Relaxed surfaces of Ba2PtO3 (Immm)

Miller indices refer to the conventional cell with roughly a = 4.0 Å, b = 4.1 Å, c = 13.4 Å. A slab's termination, or an adsorbate's site, needn't be the most stable one. Unless it was free, the lattice is the bulk crystal's, which may come from another functional.

A (001) slab (4 Ba, 6 O and 2 Pt atoms), relaxed in r2SCAN with the first 4 atoms held:
12
Lattice="3.9032 0 0 0 4.079 0 0 0 26.5786" pbc="T T F"
Ba 1.952 2.04 11.897
O 0 0 12.033
O 1.952 2.04 14.546
Ba 0 0 14.681
O 0 0 7.909
Ba 1.952 2.04 7.98
O 0 2.04 9.81
Pt 0 0 9.961
Pt 1.952 2.04 16.618
O 1.952 0 16.769
Ba 0 0 18.599
O 1.952 2.04 18.67

A (110) slab (10 Ba, 15 O and 5 Pt atoms), relaxed in r2SCAN with the first 12 atoms held:
30
Lattice="5.6457 0 0 -2.8228 6.6456 0 0 0 28.4904" pbc="T T F"
O 4.421 0 12.13
Pt 0.249 0 13.54
Ba 3.071 1.931 13.54
O 0.249 2.067 13.54
O 3.071 4.579 13.54
Ba 0.249 4.715 13.54
O 1.722 0 14.95
Pt 3.196 0 16.36
Ba 0.373 1.931 16.36
O 3.196 2.067 16.36
O 0.373 4.579 16.36
Ba 3.196 4.715 16.36
Pt 5.091 0 7.745
Ba 2.494 1.947 7.913
O -0.473 1.994 7.897
Ba -0.329 4.699 7.913
O 2.349 4.651 7.897
O 1.482 0 9.361
Pt 2.896 0 10.705
Ba 0.021 1.89 10.684
O 2.863 2.072 10.654
O 0.04 4.573 10.654
Ba 2.844 4.755 10.684
O 4.481 0 17.882
O 0.513 2.027 19.017
O 3.336 4.619 19.017
Pt 0.543 0 19.054
Ba 3.313 1.97 19.246
Ba 0.49 4.676 19.246
O 2.056 0 20.209
